Relaxed point defects in MgNa3SbTe (P4/nmm)

Each is one defect in a periodic cell, named by the atoms that it adds and removes. Nearby atoms may have rearranged, and its site needn't be the most stable one. Unless it was free, the lattice is the bulk crystal's, which may come from another functional.

One Te vacancy (Mg8Na24Sb8Te7, charge +2), relaxed in r2SCAN+rVV10:
47
Lattice="9.9012 0 0 0 9.9012 0 0 0 14.5376" pbc="T T T"
Mg 3.703 1.236 0.045
Mg 8.68 1.238 0.045
Mg 1.237 3.696 0.046
Mg 6.186 3.698 0.007
Mg 3.71 6.188 0.006
Mg 8.678 6.191 0.007
Mg 1.239 8.673 0.043
Mg 6.188 8.666 0.005
Sb 6.189 1.233 1.546
Sb 1.242 6.185 1.546
Sb 6.191 6.185 1.524
Sb 1.241 1.234 1.57
Na 3.713 1.227 3.514
Na 8.665 1.231 3.51
Na 1.239 3.708 3.511
Na 6.187 3.712 3.515
Na 3.716 6.175 3.515
Na 8.662 6.179 3.51
Na 1.242 8.661 3.509
Na 6.193 8.659 3.511
Te 3.726 3.719 5.404
Te 8.649 3.724 5.399
Te 3.735 8.637 5.399
Te 8.65 8.639 5.398
Na 4.014 1.234 7.01
Na 8.369 1.236 7.006
Na 1.24 4.002 7.013
Na 1.239 8.357 7.003
Na 6.188 3.78 7.283
Na 3.789 6.185 7.285
Na 8.59 6.183 7.284
Na 6.19 8.584 7.285
Te 6.193 1.233 9.125
Te 1.237 6.183 9.124
Te 6.189 6.183 9.14
Na 6.189 3.77 10.986
Na 3.771 6.186 10.985
Na 8.605 6.188 10.986
Na 6.191 8.604 10.986
Na 3.981 1.237 11.209
Na 8.398 1.237 11.212
Na 1.238 3.978 11.212
Na 1.238 8.396 11.206
Sb 3.708 3.705 12.992
Sb 8.667 3.711 12.991
Sb 3.71 8.666 12.99
Sb 8.67 8.668 12.993

One Sb vacancy (Mg8Na24Sb7Te8, charge +3), relaxed in r2SCAN+rVV10:
47
Lattice="9.9012 0 0 0 9.9012 0 0 0 14.5376" pbc="T T T"
Mg 6.186 3.803 0.081
Mg 3.809 6.182 0.081
Mg 8.574 6.19 0.08
Mg 6.194 8.567 0.082
Sb 6.192 1.234 1.575
Sb 1.24 6.183 1.575
Sb 6.193 6.183 1.64
Na 3.789 6.188 3.649
Na 6.188 3.789 3.651
Na 8.588 6.189 3.65
Na 6.188 8.585 3.651
Na 3.973 1.239 3.769
Na 8.403 1.238 3.772
Na 1.237 3.971 3.771
Na 1.238 8.403 3.773
Te 3.709 3.712 5.417
Te 8.663 3.712 5.418
Te 3.71 8.665 5.417
Te 8.664 8.664 5.417
Na 3.716 1.237 7.291
Na 8.665 1.237 7.291
Na 1.237 3.713 7.292
Na 6.186 3.713 7.301
Na 3.717 6.188 7.3
Na 8.663 6.188 7.301
Na 1.237 8.662 7.292
Na 6.187 8.659 7.298
Te 1.239 1.237 9.091
Te 6.192 1.234 9.129
Te 1.241 6.188 9.131
Te 6.192 6.188 9.146
Na 3.693 1.238 10.842
Na 8.69 1.238 10.847
Na 1.239 3.689 10.845
Na 1.236 8.689 10.848
Na 6.188 3.708 10.913
Na 3.711 6.188 10.917
Na 8.669 6.189 10.915
Na 6.19 8.667 10.916
Sb 3.716 3.712 13.003
Sb 8.654 3.721 12.998
Sb 3.726 8.652 13.002
Sb 8.664 8.663 13.005
Mg 4.145 1.232 14.205
Mg 8.239 1.241 14.207
Mg 1.235 4.136 14.206
Mg 1.244 8.231 14.206

One Sb vacancy (Mg8Na24Sb7Te8, charge -3), relaxed in r2SCAN+rVV10:
47
Lattice="9.9012 0 0 0 9.9012 0 0 0 14.5376" pbc="T T T"
Mg 9.071 1.028 0.53
Mg 1.452 3.313 0.521
Sb 6.086 1.187 1.52
Sb 6.207 6.168 1.52
Sb 1.287 6.289 1.519
Na 3.401 1.463 3.206
Na 1.009 8.97 3.206
Na 6.135 3.689 3.485
Na 3.655 6.234 3.461
Na 8.683 6.243 3.484
Na 6.139 8.721 3.462
Na 8.6 1.355 3.584
Na 1.114 3.771 3.571
Te 3.62 8.755 5.312
Te 3.683 3.767 5.43
Te 8.607 8.691 5.432
Te 8.583 3.793 5.503
Na 3.702 1.254 7.218
Na 3.708 6.246 7.214
Na 1.222 8.677 7.216
Na 6.127 8.666 7.213
Na 8.666 1.258 7.288
Na 1.217 3.709 7.287
Na 6.132 3.72 7.279
Na 8.66 6.243 7.28
Te 1.248 1.229 9.146
Te 6.206 1.225 9.106
Te 1.253 6.173 9.104
Te 6.206 6.173 9.06
Na 3.766 1.24 11.03
Na 6.349 3.698 11.027
Na 8.689 6.028 11.027
Na 3.777 6.183 10.956
Na 1.236 8.613 11.032
Na 6.199 8.601 10.953
Na 8.692 1.171 11.197
Na 1.31 3.685 11.199
Sb 3.906 3.77 12.853
Sb 8.606 8.472 12.854
Sb 3.744 8.632 12.894
Sb 8.853 3.526 13.197
Mg 3.708 6.173 14.445
Mg 6.203 8.667 14.444
Mg 3.488 1.268 14.51
Mg 6.268 3.605 14.5
Mg 8.77 6.109 14.5
Mg 1.205 8.885 14.511

One Sb vacancy (Mg8Na24Sb7Te8, charge +1), relaxed in r2SCAN+rVV10:
47
Lattice="9.9012 0 0 0 9.9012 0 0 0 14.5376" pbc="T T T"
Mg 6.185 3.726 0.021
Mg 3.733 6.181 0.023
Mg 8.649 6.192 0.02
Mg 6.195 8.645 0.025
Sb 6.192 1.237 1.572
Sb 1.24 6.182 1.569
Sb 6.191 6.185 1.56
Na 3.78 1.237 3.576
Na 8.593 1.24 3.587
Na 6.189 3.734 3.575
Na 1.235 3.784 3.589
Na 3.734 6.188 3.571
Na 8.645 6.184 3.568
Na 1.24 8.597 3.565
Na 6.19 8.641 3.574
Te 3.7 3.698 5.389
Te 8.674 3.701 5.398
Te 3.698 8.679 5.388
Te 8.684 8.673 5.387
Na 3.712 1.238 7.272
Na 8.664 1.238 7.274
Na 1.239 3.711 7.272
Na 6.187 3.712 7.27
Na 3.712 6.19 7.268
Na 8.664 6.188 7.27
Na 1.238 8.665 7.273
Na 6.19 8.665 7.264
Te 1.239 1.236 9.121
Te 6.19 1.236 9.122
Te 1.24 6.188 9.122
Te 6.188 6.189 9.123
Na 3.711 1.231 10.947
Na 1.235 3.709 10.95
Na 1.243 8.666 10.948
Na 8.667 1.24 10.95
Na 6.186 3.707 10.955
Na 3.709 6.185 10.955
Na 8.671 6.19 10.956
Na 6.191 8.668 10.955
Sb 3.695 3.693 13.01
Sb 8.659 3.717 12.994
Sb 3.721 8.656 12.998
Sb 8.682 8.683 13.01
Mg 3.77 1.223 14.492
Mg 8.621 1.252 14.498
Mg 1.223 3.753 14.496
Mg 1.252 8.605 14.489

One Sb vacancy (Mg8Na24Sb7Te8, charge -1), relaxed in r2SCAN+rVV10:
47
Lattice="9.9012 0 0 0 9.9012 0 0 0 14.5376" pbc="T T T"
Mg 8.775 0.973 0.198
Mg 3.623 1.482 0.175
Mg 1.502 3.6 0.196
Mg 0.991 8.752 0.176
Sb 6.191 6.183 1.521
Sb 6.189 1.232 1.561
Sb 1.243 6.186 1.562
Na 3.697 1.312 3.442
Na 1.153 8.676 3.443
Na 8.658 1.174 3.461
Na 1.302 3.718 3.457
Na 6.187 3.71 3.504
Na 3.71 6.187 3.502
Na 8.664 6.192 3.503
Na 6.19 8.666 3.503
Te 3.659 8.715 5.342
Te 3.713 3.717 5.416
Te 8.703 3.675 5.353
Te 8.657 8.664 5.418
Na 6.196 3.704 7.231
Na 3.698 6.204 7.221
Na 8.675 6.181 7.229
Na 6.172 8.681 7.219
Na 3.71 1.242 7.271
Na 8.664 1.238 7.272
Na 1.238 3.713 7.272
Na 1.232 8.667 7.27
Te 1.237 1.238 9.128
Te 6.19 1.24 9.113
Te 1.237 6.188 9.114
Te 6.187 6.195 9.055
Na 3.717 1.282 11.041
Na 6.287 3.716 10.979
Na 8.662 6.091 10.982
Na 3.721 6.271 10.982
Na 1.194 8.661 11.043
Na 6.111 8.659 10.982
Na 8.662 1.188 11.053
Na 1.289 3.715 11.052
Sb 3.853 3.836 12.864
Sb 8.542 8.525 12.864
Sb 8.818 3.557 13.121
Sb 3.572 8.804 13.11
Mg 6.253 3.674 14.502
Mg 8.701 6.122 14.503
Mg 3.687 6.242 14.501
Mg 6.134 8.688 14.501

One Na vacancy (Mg8Na23Sb8Te8, charge -1), relaxed in r2SCAN+rVV10:
47
Lattice="9.9012 0 0 0 9.9012 0 0 0 14.5376" pbc="T T T"
Mg 1.217 3.712 -0.001
Mg 6.198 3.712 0
Mg 3.71 6.19 0.016
Mg 8.66 6.19 0.005
Mg 1.216 8.663 0
Mg 6.197 8.663 0.001
Mg 3.71 1.241 0.097
Sb 1.192 1.238 1.486
Sb 6.227 1.238 1.484
Sb 1.237 6.188 1.564
Sb 6.182 6.188 1.564
Na 8.661 1.24 3.496
Na 1.392 3.548 3.563
Na 6.031 3.546 3.56
Na 3.713 6.188 3.616
Na 8.662 6.188 3.557
Na 1.393 8.83 3.559
Na 6.03 8.831 3.559
Te 8.659 3.693 5.383
Te 8.661 8.682 5.381
Te 3.711 3.767 5.498
Te 3.711 8.605 5.498
Na 3.711 1.236 7.141
Na 8.662 1.235 7.248
Na 8.659 6.186 7.233
Na 1.233 3.717 7.268
Na 6.187 3.717 7.27
Na 3.712 6.19 7.327
Na 6.189 8.649 7.268
Na 1.233 8.652 7.268
Te 1.244 1.235 9.119
Te 6.178 1.234 9.117
Te 1.209 6.186 9.143
Te 6.208 6.186 9.149
Na 3.713 1.238 10.979
Na 8.66 1.237 10.954
Na 1.238 3.714 10.978
Na 6.183 3.711 10.982
Na 3.708 6.189 11.005
Na 8.663 6.189 10.982
Na 1.238 8.662 10.977
Na 6.18 8.664 10.983
Sb 8.658 3.734 12.946
Sb 8.659 8.643 12.946
Sb 3.708 3.709 12.988
Sb 3.707 8.67 12.99
Mg 8.66 1.24 14.488

One interstitial Te atom (Mg8Na24Sb8Te9, charge -2), loosely relaxed in r2SCAN+rVV10:
49
Lattice="9.9012 0 0 0 9.9012 0 0 0 14.5376" pbc="T T T"
Mg 3.717 1.354 0.104
Mg 1.352 3.719 0.105
Mg 6.075 3.71 0.104
Mg 3.71 6.077 0.106
Sb 1.103 1.103 1.467
Sb 6.34 1.086 1.477
Sb 1.087 6.34 1.48
Sb 6.323 6.324 1.468
Te 3.716 3.711 1.947
Na 8.667 1.226 3.469
Na 8.659 6.197 3.476
Na 1.228 8.667 3.472
Na 6.198 8.659 3.472
Na 3.718 1.252 3.592
Na 1.252 3.717 3.589
Na 6.173 3.711 3.587
Na 3.707 6.174 3.589
Te 8.662 3.712 5.425
Te 3.711 8.665 5.426
Te 8.662 8.665 5.402
Te 3.709 3.715 5.756
Na 8.664 1.219 7.251
Na 8.662 6.207 7.251
Na 1.215 8.665 7.252
Na 6.205 8.663 7.252
Na 3.711 1.207 7.37
Na 1.204 3.713 7.372
Na 6.216 3.714 7.366
Na 3.711 6.222 7.369
Te 1.205 1.206 9.122
Te 6.217 1.209 9.121
Te 1.204 6.221 9.118
Te 6.22 6.22 9.122
Na 3.712 1.227 11.002
Na 8.662 1.291 10.979
Na 1.222 3.712 10.992
Na 6.201 3.715 11.002
Na 8.663 6.14 10.982
Na 3.711 6.208 10.991
Na 1.288 8.665 10.979
Na 6.137 8.665 10.982
Sb 8.663 8.667 12.745
Sb 3.711 3.718 12.762
Sb 8.664 3.717 13
Sb 3.712 8.667 13
Mg 8.672 1.154 14.44
Mg 8.657 6.28 14.442
Mg 1.149 8.672 14.441
Mg 6.275 8.657 14.441

One interstitial Na atom (Mg8Na25Sb8Te8, charge +1), relaxed in r2SCAN+rVV10:
49
Lattice="9.9012 0 0 0 9.9012 0 0 0 14.5376" pbc="T T T"
Sb 6.188 1.231 1.482
Sb 1.242 6.182 1.482
Sb 6.19 6.181 1.533
Sb 1.24 1.231 1.576
Na 3.826 1.229 3.397
Na 8.55 1.235 3.397
Na 1.237 3.822 3.394
Na 1.24 8.545 3.398
Na 6.185 3.709 3.512
Na 3.712 6.179 3.516
Na 8.665 6.184 3.513
Na 6.192 8.662 3.513
Na 1.238 1.234 5.396
Te 3.631 3.626 5.379
Te 8.739 3.634 5.374
Te 3.639 8.733 5.379
Te 8.745 8.738 5.377
Na 6.188 3.698 7.234
Na 3.705 6.183 7.238
Na 8.676 6.186 7.234
Na 6.191 8.671 7.237
Na 3.828 1.231 7.36
Na 8.548 1.236 7.355
Na 1.235 3.823 7.355
Na 1.239 8.544 7.355
Te 1.237 1.233 8.997
Te 6.192 6.183 9.053
Te 6.189 1.235 9.17
Te 1.24 6.183 9.166
Na 3.699 1.236 10.972
Na 8.677 1.237 10.973
Na 1.238 3.697 10.971
Na 6.189 3.73 10.969
Na 3.732 6.188 10.968
Na 8.648 6.187 10.968
Na 6.188 8.643 10.968
Na 1.238 8.674 10.973
Sb 3.708 3.706 12.957
Sb 8.667 3.707 12.958
Sb 3.709 8.662 12.958
Sb 8.667 8.663 12.957
Mg 3.71 1.234 14.492
Mg 8.67 1.234 14.493
Mg 1.237 3.7 14.493
Mg 6.187 3.709 14.498
Mg 3.72 6.184 14.499
Mg 8.663 6.185 14.499
Mg 1.237 8.661 14.493
Mg 6.187 8.651 14.498

One interstitial Mg atom (Mg9Na24Sb8Te8, charge +2), relaxed in r2SCAN+rVV10:
49
Lattice="9.9012 0 0 0 9.9012 0 0 0 14.5376" pbc="T T T"
Sb 6.191 1.226 1.459
Sb 1.242 6.176 1.461
Sb 6.193 6.18 1.59
Sb 1.24 1.23 1.707
Na 3.921 1.233 3.338
Na 8.459 1.24 3.336
Na 1.236 3.914 3.349
Na 1.243 8.451 3.333
Na 6.188 3.689 3.512
Na 3.702 6.177 3.51
Na 8.684 6.183 3.51
Na 6.195 8.673 3.508
Mg 1.239 1.218 4.962
Te 3.515 3.511 5.357
Te 8.854 3.519 5.355
Te 3.518 8.856 5.355
Te 8.87 8.866 5.354
Na 6.188 3.641 7.222
Na 3.645 6.189 7.223
Na 8.733 6.188 7.22
Na 6.188 8.731 7.222
Na 3.762 1.237 7.445
Na 8.612 1.239 7.443
Na 1.236 3.762 7.442
Na 1.239 8.611 7.448
Te 6.188 6.188 8.97
Te 1.234 1.238 9.119
Te 6.186 1.231 9.168
Te 1.236 6.181 9.167
Na 3.716 1.235 11.015
Na 8.656 1.237 11.017
Na 1.237 3.717 11.019
Na 6.188 3.731 10.957
Na 3.731 6.187 10.957
Na 8.641 6.187 10.958
Na 6.188 8.641 10.96
Na 1.237 8.656 11.015
Sb 3.709 3.704 12.988
Sb 8.663 3.705 12.992
Sb 3.709 8.658 12.989
Sb 8.67 8.665 12.989
Mg 3.729 1.232 14.5
Mg 8.654 1.233 14.502
Mg 1.237 3.716 14.503
Mg 6.186 3.718 14.512
Mg 3.733 6.182 14.512
Mg 8.653 6.185 14.51
Mg 1.237 8.64 14.501
Mg 6.188 8.638 14.51

Te in place of one Sb atom (Mg8Na24Sb7Te9, charge +1), relaxed in r2SCAN+rVV10:
48
Lattice="9.9012 0 0 0 9.9012 0 0 0 14.5376" pbc="T T T"
Mg 6.19 3.736 0.028
Mg 3.742 6.188 0.027
Mg 8.642 6.189 0.027
Mg 6.19 8.637 0.029
Te 1.243 1.236 1.516
Sb 6.193 1.237 1.568
Sb 1.241 6.186 1.565
Sb 6.192 6.187 1.574
Na 3.77 1.235 3.615
Na 8.614 1.239 3.61
Na 6.189 3.732 3.594
Na 1.24 3.766 3.615
Na 3.73 6.188 3.59
Na 8.651 6.187 3.588
Na 1.238 8.611 3.609
Na 6.189 8.645 3.592
Te 3.708 3.707 5.408
Te 8.671 3.707 5.408
Te 3.709 8.668 5.407
Te 8.67 8.669 5.406
Na 3.713 1.237 7.269
Na 8.665 1.239 7.269
Na 1.239 3.712 7.268
Na 6.189 3.711 7.267
Na 3.712 6.187 7.267
Na 8.666 6.189 7.267
Na 1.237 8.664 7.268
Na 6.189 8.665 7.27
Te 1.24 1.237 9.118
Te 6.191 1.237 9.123
Te 1.242 6.188 9.124
Te 6.19 6.188 9.132
Na 3.711 1.235 10.935
Na 8.669 1.236 10.937
Na 1.241 3.709 10.935
Na 1.241 8.667 10.939
Na 6.19 3.707 10.967
Na 3.711 6.188 10.971
Na 8.671 6.188 10.969
Na 6.191 8.668 10.97
Sb 3.71 3.705 12.998
Sb 8.671 3.707 12.996
Sb 3.712 8.668 12.997
Sb 8.672 8.67 13
Mg 3.832 1.237 14.457
Mg 8.555 1.239 14.458
Mg 1.239 3.823 14.456
Mg 1.241 8.548 14.456

Te in place of one Mg atom (Mg7Na24Sb8Te9, charge +2), relaxed in r2SCAN+rVV10:
48
Lattice="9.9012 0 0 0 9.9012 0 0 0 14.5376" pbc="T T T"
Mg 6.29 8.562 0
Mg 3.714 6.191 0.232
Sb 6.302 1.22 1.515
Sb 1.127 1.259 1.508
Sb 1.211 6.201 1.595
Sb 6.215 6.179 1.598
Na 3.716 1.241 3.611
Na 6.189 3.744 3.615
Na 1.238 3.767 3.614
Na 8.664 6.191 3.618
Na 1.239 8.637 3.612
Na 6.189 8.613 3.614
Na 8.666 1.24 3.742
Na 3.711 6.19 3.656
Te 3.711 3.699 5.402
Te 8.666 3.718 5.418
Te 3.714 8.685 5.398
Te 8.667 8.663 5.419
Na 3.714 6.193 7.239
Na 3.713 1.239 7.269
Na 8.667 1.24 7.292
Na 1.241 3.712 7.268
Na 6.188 3.713 7.267
Na 8.664 6.189 7.269
Na 1.243 8.668 7.269
Na 6.184 8.669 7.268
Te 1.256 1.242 9.133
Te 6.172 1.244 9.129
Te 1.236 6.195 9.116
Te 6.189 6.196 9.115
Na 3.712 6.195 10.797
Na 3.713 1.242 10.926
Na 8.663 1.245 10.87
Na 1.185 3.717 10.918
Na 6.217 3.717 10.917
Na 8.663 6.188 10.918
Na 1.207 8.67 10.922
Na 6.239 8.67 10.916
Sb 8.65 3.743 12.935
Sb 8.672 8.64 12.935
Sb 3.691 3.832 13.016
Sb 3.729 8.56 13.026
Mg 8.661 1.244 14.298
Te 3.714 1.248 14.533
Mg 1.132 3.82 14.531
Mg 6.279 3.807 14.534
Mg 8.663 6.193 14.535
Mg 1.143 8.574 14.535

Sb in place of one Te atom (Mg8Na24Sb9Te7, charge -1), relaxed in r2SCAN+rVV10:
48
Lattice="9.9012 0 0 0 9.9012 0 0 0 14.5376" pbc="T T T"
Mg 6.192 3.717 0.002
Mg 3.728 6.186 0.005
Mg 8.658 6.185 0.002
Mg 6.19 8.648 0.005
Sb 1.241 1.233 1.541
Sb 6.191 1.233 1.549
Sb 1.24 6.185 1.549
Sb 6.193 6.182 1.568
Na 3.713 1.236 3.56
Na 8.664 1.236 3.558
Na 1.239 3.712 3.557
Na 6.19 3.712 3.555
Na 3.716 6.187 3.555
Na 8.662 6.188 3.557
Na 1.238 8.663 3.561
Na 6.189 8.66 3.556
Te 3.729 3.721 5.383
Te 8.651 3.72 5.382
Te 3.725 8.644 5.381
Te 8.654 8.643 5.383
Na 3.657 1.23 7.319
Na 8.722 1.232 7.321
Na 1.239 3.653 7.321
Na 6.19 3.687 7.266
Na 3.699 6.184 7.266
Na 8.686 6.183 7.266
Na 1.239 8.72 7.323
Na 6.189 8.674 7.265
Sb 1.239 1.235 9.127
Te 6.189 1.232 9.116
Te 1.241 6.183 9.117
Te 6.191 6.184 9.119
Na 3.657 1.236 10.92
Na 8.717 1.236 10.922
Na 1.237 3.657 10.922
Na 1.238 8.72 10.918
Na 6.19 3.686 10.961
Na 3.692 6.187 10.964
Na 8.689 6.187 10.962
Na 6.19 8.686 10.963
Sb 3.729 3.723 12.995
Sb 8.654 3.722 12.995
Sb 3.727 8.648 12.997
Sb 8.654 8.648 12.997
Mg 3.722 1.236 14.515
Mg 8.663 1.236 14.516
Mg 1.24 3.713 14.515
Mg 1.239 8.654 14.516

Sb in place of one Mg atom (Mg7Na24Sb9Te8, charge +1), relaxed in r2SCAN+rVV10:
48
Lattice="9.9012 0 0 0 9.9012 0 0 0 14.5376" pbc="T T T"
Sb 3.716 1.25 0.002
Mg 6.247 8.607 0.001
Mg 3.713 6.194 0.119
Sb 6.299 1.23 1.559
Sb 1.133 1.255 1.551
Sb 1.223 6.198 1.574
Sb 6.201 6.185 1.577
Na 3.714 1.242 3.568
Na 1.237 3.746 3.603
Na 6.191 3.739 3.601
Na 3.709 6.191 3.609
Na 8.664 6.189 3.588
Na 6.189 8.635 3.604
Na 1.237 8.652 3.586
Na 8.666 1.239 3.684
Te 3.713 3.706 5.408
Te 8.664 3.721 5.424
Te 3.712 8.679 5.406
Te 8.668 8.658 5.423
Na 3.713 1.24 7.269
Na 8.665 1.239 7.273
Na 1.24 3.713 7.268
Na 6.188 3.713 7.269
Na 3.713 6.194 7.255
Na 8.663 6.189 7.268
Na 1.239 8.666 7.27
Na 6.187 8.666 7.272
Te 1.248 1.24 9.126
Te 6.179 1.241 9.127
Te 1.232 6.194 9.111
Te 6.193 6.193 9.111
Na 8.663 1.24 10.921
Na 1.207 3.714 10.931
Na 6.21 3.716 10.932
Na 3.712 6.194 10.852
Na 8.664 6.193 10.943
Na 1.218 8.664 10.939
Na 6.219 8.659 10.931
Na 3.714 1.24 10.958
Sb 8.655 3.731 12.952
Sb 3.701 3.827 12.972
Sb 3.723 8.565 12.981
Sb 8.668 8.655 12.955
Mg 8.663 1.245 14.413
Mg 1.175 3.777 14.531
Mg 6.242 3.772 14.535
Mg 8.662 6.194 14.534
Mg 1.18 8.613 14.535

Mg in place of one Na atom (Mg9Na23Sb8Te8, charge +1), relaxed in r2SCAN+rVV10:
48
Lattice="9.9012 0 0 0 9.9012 0 0 0 14.5376" pbc="T T T"
Mg 8.663 1.24 0.047
Mg 1.265 3.727 0.018
Mg 6.15 3.725 0.019
Mg 8.661 6.189 0.035
Mg 1.265 8.644 0.019
Mg 6.151 8.644 0.021
Sb 1.34 1.236 1.648
Sb 1.242 6.186 1.56
Sb 6.18 6.184 1.559
Sb 6.082 1.233 1.651
Mg 3.71 1.235 3.469
Na 1.178 3.754 3.55
Na 6.245 3.752 3.546
Na 3.713 6.187 3.504
Na 1.178 8.623 3.549
Na 6.246 8.619 3.55
Na 8.661 1.237 3.619
Na 8.662 6.185 3.562
Te 3.709 3.544 5.262
Te 3.71 8.826 5.262
Te 8.658 3.717 5.419
Te 8.66 8.653 5.42
Na 3.709 6.184 7.197
Na 3.711 1.236 7.326
Na 8.659 1.236 7.273
Na 1.225 3.673 7.263
Na 6.189 3.676 7.263
Na 8.661 6.187 7.269
Na 1.229 8.679 7.261
Na 6.189 8.684 7.258
Te 1.23 1.229 9.128
Te 6.186 1.231 9.13
Te 1.258 6.181 9.089
Te 6.162 6.184 9.086
Na 3.709 1.238 10.975
Na 8.662 1.234 10.99
Na 1.234 3.711 10.977
Na 6.189 3.712 10.978
Na 3.711 6.188 10.968
Na 8.661 6.187 10.979
Na 1.234 8.661 10.978
Na 6.188 8.661 10.978
Sb 3.708 3.717 12.98
Sb 3.71 8.661 12.981
Sb 8.659 3.683 13.051
Sb 8.658 8.692 13.054
Mg 3.714 1.239 14.481
Mg 3.711 6.189 14.533
